Relaxed structures: SrLa2S2F4

In SrLa2S2F4, one S atom in 8 was replaced by As, Te or Bi. All runs used one cell of 36 atoms, in which the atoms and the lattice relaxed.

As substituting for S in SrLa2S2F4 (I4/mmm), 1 in 8, spin-polarized, relaxed in HSE06:
36
Lattice="-0.0004 -8.1303 0.0028 8.1303 0.0004 -0.0028 -2.0364 -2.0364 9.9547" pbc="T T T"
Sr 4.057 -8.122 0.018
Sr 0.008 -4.073 0.018
F 2.021 -8.126 1.444
F 6.109 -8.127 1.442
F 0.004 -6.109 1.444
F 4.062 -6.091 1.436
F 2.039 -4.068 1.436
F 6.094 -4.066 1.429
F 0.003 -2.021 1.442
F 4.064 -2.035 1.429
La 2.005 -6.125 3.099
La 6.124 -6.124 3.088
La 2.006 -2.006 3.088
La 6.124 -2.006 3.08
S 4.064 -8.131 3.915
S -0.001 -4.066 3.915
As 4.068 -4.062 3.879
S -0.001 -8.131 3.965
S 2.045 -6.085 6.044
S 6.075 -6.081 6.036
S 2.048 -2.054 6.036
S 6.074 -2.055 6.037
La 4.061 -8.134 6.831
La -0.004 -4.069 6.831
La -0.004 -8.133 6.875
La 4.059 -4.071 6.998
F 2.028 -8.138 8.487
F 6.094 -8.131 8.491
F -0.008 -6.102 8.487
F 4.064 -6.093 8.519
F 2.037 -4.065 8.519
F 6.083 -4.072 8.525
F -0.001 -2.036 8.491
F 4.058 -2.047 8.525
Sr -2.029 -10.159 9.947
Sr 2.021 -6.109 9.947

As substituting for S in SrLa2S2F4 (I4/mmm), 1 in 8, spin-polarized, relaxed in PBEsol:
36
Lattice="0.0103 -8.0542 0.0372 8.0542 -0.0103 -0.0372 -2.0566 -2.0566 9.8567" pbc="T T T"
Sr 4.02 -8.037 0.026
Sr 0.027 -4.044 0.026
Sr 4.028 -4.036 0.006
F 6.057 -8.045 1.418
F 6.065 -4.029 1.382
F 0.019 -2.007 1.418
F 4.036 -1.999 1.382
F 2.016 -8.04 1.458
F 0.024 -6.048 1.458
F 4.033 -6.023 1.47
F 2.041 -4.031 1.47
La 6.068 -1.996 2.966
La 2.001 -6.063 3.11
La 6.072 -6.067 3.057
La 1.997 -1.993 3.057
S 0.007 -8.058 3.938
S 4.031 -8.064 3.891
S 0.001 -4.034 3.891
As 4.085 -3.979 3.909
S 5.938 -2.126 5.892
S 1.975 -6.089 6.003
S 6.004 -6.088 5.972
S 1.977 -2.061 5.972
La -0.034 -8.099 6.819
La 3.991 -8.113 6.779
La -0.049 -4.074 6.779
La 3.959 -4.106 6.906
F 1.969 -8.103 8.428
F 6.008 -8.124 8.383
F -0.038 -6.095 8.428
F 3.993 -6.111 8.427
F 1.954 -4.072 8.427
F 5.996 -4.085 8.409
F -0.059 -2.057 8.383
F 3.979 -2.068 8.409
Sr -2.039 -10.103 9.886

As substituting for S in SrLa2S2F4 (I4/mmm), 1 in 8, spin-polarized, relaxed in r2SCAN:
36
Lattice="-0.0004 -8.1447 0.0054 8.1447 0.0004 -0.0054 -2.0432 -2.0432 9.9292" pbc="T T T"
Sr 4.064 -8.135 0.019
Sr 0.009 -4.08 0.019
F 2.025 -8.139 1.433
F 6.119 -8.141 1.427
F 0.005 -6.119 1.433
F 4.07 -6.098 1.432
F 2.046 -4.075 1.432
F 6.105 -4.073 1.417
F 0.003 -2.026 1.427
F 4.072 -2.039 1.417
La 2.01 -6.134 3.085
La 6.133 -6.133 3.069
La 2.011 -2.011 3.069
La 6.133 -2.011 3.056
S -0.002 -8.146 3.942
S 4.07 -8.146 3.897
S -0.002 -4.074 3.897
As 4.078 -4.066 3.864
S 2.042 -6.102 6.044
S 6.085 -6.096 6.031
S 2.048 -2.059 6.031
S 6.082 -2.063 6.029
La 4.065 -8.153 6.829
La -0.009 -4.079 6.829
La -0.007 -8.151 6.864
La 4.061 -4.083 6.976
F 2.028 -8.156 8.478
F 6.102 -8.149 8.475
F -0.012 -6.116 8.478
F 4.07 -6.112 8.505
F 2.032 -4.074 8.505
F 6.095 -4.083 8.507
F -0.004 -2.042 8.475
F 4.061 -2.049 8.507
Sr -2.036 -10.18 9.922
Sr 2.022 -6.122 9.918

Te substituting for S in SrLa2S2F4 (I4/mmm), 1 in 8, relaxed in HSE06:
36
Lattice="-0.0001 -8.1666 0 8.1666 0.0001 0 -2.0417 -2.0417 9.9865" pbc="T T T"
Sr 4.071 -4.095 0.026
F 2.015 -8.162 1.444
F 6.152 -8.164 1.439
F 0.004 -6.152 1.444
F 4.077 -6.149 1.427
F 2.017 -4.089 1.427
F 6.15 -4.084 1.42
F 0.002 -2.014 1.439
F 4.082 -2.017 1.42
La 1.984 -6.182 3.074
La 6.183 -6.183 3.067
La 1.984 -1.983 3.067
La 6.184 -1.982 3.063
S 4.085 -8.167 3.905
S -0.001 -4.082 3.905
S -0.001 -8.167 3.959
Te 4.086 -4.08 4.024
S 2.03 -6.136 6.054
S 6.137 -6.137 6.06
S 2.03 -2.03 6.06
S 6.137 -2.029 6.071
La 4.079 -8.163 6.836
La 0.003 -4.087 6.836
La 0.005 -8.162 6.914
La 4.077 -4.089 7.096
F 2.045 -8.163 8.529
F 6.122 -8.16 8.54
F 0.004 -6.121 8.529
F 0.006 -2.044 8.54
F 4.079 -6.129 8.55
F 2.038 -4.088 8.55
F 6.123 -4.089 8.561
F 4.077 -2.043 8.561
Sr -2.029 -10.195 9.938
Sr 2.029 -10.196 9.984
Sr -2.03 -6.137 9.984

Te substituting for S in SrLa2S2F4 (I4/mmm), 1 in 8, relaxed in PBEsol:
36
Lattice="-0.0002 -8.0917 0 8.0917 0.0002 0 -2.0229 -2.0229 9.8767" pbc="T T T"
Sr 4.033 -4.058 0.03
F 1.997 -8.087 1.423
F 6.095 -8.09 1.418
F 0.004 -6.095 1.423
F 4.04 -6.092 1.419
F 1.999 -4.051 1.419
F 6.093 -4.046 1.412
F 0.002 -1.996 1.418
F 4.045 -1.998 1.412
La 1.966 -6.125 3.039
La 6.126 -6.126 3.032
La 1.966 -1.965 3.032
La 6.127 -1.965 3.027
S -0.001 -8.092 3.92
S 4.047 -8.092 3.865
S -0.001 -4.045 3.865
Te 4.048 -4.043 3.98
S 2.015 -6.076 5.985
S 6.076 -6.077 5.989
S 2.015 -2.015 5.989
S 6.077 -2.015 5.999
La 0.005 -8.087 6.838
La 4.042 -8.089 6.766
La 0.003 -4.05 6.766
La 4.039 -4.052 7.02
F 2.025 -8.087 8.434
F 6.067 -8.084 8.438
F 0.005 -6.066 8.434
F 0.007 -2.025 8.438
F 4.04 -6.08 8.46
F 2.011 -4.051 8.46
F 6.077 -4.053 8.464
F 4.038 -2.015 8.464
Sr -2.01 -10.101 9.827
Sr 2.01 -10.102 9.876
Sr -2.011 -6.081 9.876

Te substituting for S in SrLa2S2F4 (I4/mmm), 1 in 8, relaxed in r2SCAN:
36
Lattice="-0.0001 -8.1819 0 8.1819 0.0001 0 -2.0456 -2.0456 9.9642" pbc="T T T"
Sr 4.079 -4.103 0.025
F 2.019 -8.178 1.428
F 6.163 -8.18 1.421
F 0.004 -6.162 1.428
F 4.086 -6.16 1.42
F 2.022 -4.096 1.42
F 6.161 -4.091 1.412
F 0.002 -2.019 1.421
F 4.091 -2.021 1.412
La 6.194 -6.194 3.049
La 1.988 -1.988 3.049
La 6.195 -1.987 3.044
La 1.988 -6.193 3.056
S -0.001 -8.183 3.936
S 4.092 -8.183 3.887
S -0.001 -4.09 3.887
Te 4.093 -4.088 4.002
S 2.033 -6.148 6.054
S 6.148 -6.149 6.06
S 2.033 -2.033 6.06
S 6.149 -2.033 6.07
La 4.087 -8.179 6.838
La 0.003 -4.095 6.838
La 0.004 -8.177 6.908
La 4.085 -4.097 7.082
F 2.049 -8.177 8.521
F 6.133 -8.175 8.527
F 0.004 -6.133 8.521
F 4.086 -6.145 8.542
F 2.037 -4.096 8.542
F 6.141 -4.098 8.547
F 0.007 -2.049 8.527
F 4.084 -2.041 8.547
Sr -2.033 -10.215 9.915
Sr 2.033 -10.216 9.962
Sr -2.034 -6.148 9.962

Bi substituting for S in SrLa2S2F4 (I4/mmm), 1 in 8, spin-polarized, relaxed in HSE06:
36
Lattice="0.0139 -8.1797 0.0499 8.1797 -0.0139 -0.0499 -2.1025 -2.1025 10.0424" pbc="T T T"
Sr 4.076 -8.151 0.032
Sr 0.043 -4.117 0.032
Sr 4.086 -4.108 0.022
F 6.178 -8.169 1.429
F 6.184 -4.061 1.36
F 0.025 -2.016 1.429
F 4.132 -2.009 1.36
F 2.03 -8.164 1.486
F 0.03 -6.164 1.486
F 4.112 -6.129 1.48
F 2.064 -4.081 1.48
La 6.205 -1.989 2.956
La 6.214 -6.222 3.093
La 1.971 -1.98 3.093
La 1.982 -6.211 3.173
S 4.086 -8.196 3.938
S -0.003 -4.107 3.938
S -0.003 -8.196 4.043
Bi 4.149 -4.044 4.036
S 6.022 -2.171 6.011
S 1.989 -6.205 6.133
S 6.108 -6.211 6.095
S 1.983 -2.085 6.095
La 4.046 -8.255 6.867
La -0.061 -4.148 6.867
La -0.037 -8.231 6.989
La 3.996 -4.197 7.186
F 6.087 -8.265 8.55
F -0.071 -2.107 8.55
F 1.982 -8.241 8.603
F -0.047 -6.212 8.603
F 4.041 -6.233 8.594
F 1.96 -4.153 8.594
F 6.066 -4.173 8.588
F 4.02 -2.127 8.588
Sr -2.07 -10.264 10.044

Bi substituting for S in SrLa2S2F4 (I4/mmm), 1 in 8, spin-polarized, relaxed in PBEsol:
36
Lattice="0.021 -8.0994 0.0537 8.0994 -0.021 -0.0537 -2.0853 -2.0853 9.9374" pbc="T T T"
Sr 4.038 -8.071 0.03
Sr 0.049 -4.082 0.03
Sr 4.047 -4.073 0.035
F 6.121 -8.091 1.402
F 6.13 -4.036 1.355
F 0.029 -1.999 1.402
F 4.085 -1.991 1.355
F 2.02 -8.082 1.469
F 0.038 -6.1 1.469
F 4.07 -6.074 1.478
F 2.047 -4.05 1.478
La 6.15 -1.97 2.907
La 6.158 -6.161 3.056
La 1.98 -6.14 3.136
La 1.959 -1.962 3.056
S 4.059 -8.117 3.902
S 0.004 -4.061 3.902
S 0.01 -8.111 3.996
Bi 4.13 -3.991 4.041
S 5.94 -2.181 5.92
S 6.047 -6.167 6.028
S 1.954 -2.073 6.028
S 1.972 -6.148 6.062
La 4.003 -8.183 6.805
La -0.063 -4.117 6.805
La -0.035 -8.156 6.908
La 3.95 -4.17 7.123
F 6.032 -8.201 8.445
F -0.08 -2.088 8.445
F 1.963 -8.163 8.512
F -0.043 -6.157 8.512
F 4 -6.201 8.515
F 1.919 -4.121 8.515
F 6.023 -4.144 8.491
F 3.976 -2.097 8.491
Sr -2.045 -10.165 9.943

Bi substituting for S in SrLa2S2F4 (I4/mmm), 1 in 8, spin-polarized, relaxed in r2SCAN:
36
Lattice="0.0115 -8.1934 0.0426 8.1934 -0.0115 -0.0426 -2.0979 -2.0979 10.0085" pbc="T T T"
Sr 4.082 -8.165 0.03
Sr 0.04 -4.123 0.03
Sr 4.092 -4.113 0.016
F 6.184 -8.184 1.41
F 6.187 -4.083 1.361
F 0.021 -2.021 1.41
F 4.122 -2.018 1.361
F 2.031 -8.177 1.462
F 0.028 -6.174 1.462
F 4.111 -6.137 1.469
F 2.068 -4.094 1.469
La 6.218 -1.987 2.956
La 1.987 -6.218 3.143
La 6.224 -6.226 3.067
La 1.979 -1.981 3.067
S 4.096 -8.207 3.914
S -0.002 -4.109 3.914
S -0.001 -8.206 4.008
Bi 4.149 -4.056 4.004
S 6.05 -2.155 6.021
S 1.997 -6.208 6.123
S 6.119 -6.209 6.087
S 1.996 -2.086 6.087
La 4.056 -8.259 6.862
La -0.054 -4.149 6.862
La -0.034 -8.239 6.965
La 4.013 -4.192 7.161
F 6.105 -8.264 8.531
F -0.059 -2.1 8.531
F 1.996 -8.246 8.579
F -0.041 -6.209 8.579
F 4.055 -6.235 8.579
F 6.093 -4.171 8.567
F 1.97 -4.15 8.579
F 4.034 -2.112 8.567
Sr -2.069 -10.274 9.999
